Relaxed structures: I41md NbAs(001) on P4/nmm Ba2OTe(001)

2 cells of NbAs(001) on 1 of Ba2OTe(001), with [110] along [100]; the film is strained by +3.2% and +3.2% in the plane and −2.6% along its normal. The learned potential PET-MAD placed the film on the substrate, for up to three pairs of terminations. DFT then relaxed up to 6 Å on each side of the interface, with the rest of the substrate held and the rest of the film rigid, and the same atoms of each slab alone.

The interface (8 As, 8 Ba, 8 Nb, 4 O and 4 Te atoms), relaxed in r2SCAN+rVV10:
32
Lattice="5.0417 0 0 0 5.0417 0 0 0 43.2" pbc="T T F"
Ba 0.003 2.524 7.413
Te 2.523 0.003 7.735
O 0.005 2.526 9.793
Ba 5.036 0 10.699
Ba 2.514 2.521 10.695
O 2.521 0 11.576
Te 0 2.521 13.661
Ba 2.521 0 14.014
Ba 0 2.521 17.329
Te 2.521 0 17.683
O 0 2.521 19.768
Ba 0.009 0.003 20.64
Ba 2.526 2.526 20.64
O 2.533 0.007 21.51
Te 0.019 2.531 23.559
Ba 2.54 0.009 23.922
Nb 0.028 2.537 26.468
Nb 2.556 0.012 26.835
As 0.035 0.016 27.202
As 2.55 2.533 27.202
Nb 3.799 1.262 29.222
Nb 1.309 3.814 29.222
As 1.286 1.284 30.146
As 3.821 3.791 30.145
Nb 0.033 0.017 32.085
Nb 2.554 2.538 32.085
As 2.555 0.015 33.017
As 0.034 2.536 33.017
Nb 1.295 1.276 34.989
Nb 3.816 3.797 34.989
As 3.814 1.275 35.881
As 1.293 3.796 35.881

The strained slab of I41md NbAs(001) alone (8 As and 8 Nb atoms), relaxed in r2SCAN+rVV10:
16
Lattice="5.0417 0 0 0 5.0417 0 0 0 22.4" pbc="T T F"
Nb 2.562 0.021 6.624
Nb 0.041 2.542 6.624
As 0.041 0.021 6.874
As 2.562 2.542 6.896
Nb 3.825 1.279 8.957
Nb 1.299 3.805 8.957
As 1.302 1.282 9.928
As 3.822 3.802 9.928
Nb 0.041 0.021 11.868
Nb 2.562 2.542 11.868
As 2.562 0.02 12.8
As 0.042 2.541 12.8
Nb 1.302 1.281 14.772
Nb 3.823 3.802 14.772
As 3.822 1.28 15.665
As 1.301 3.8 15.665
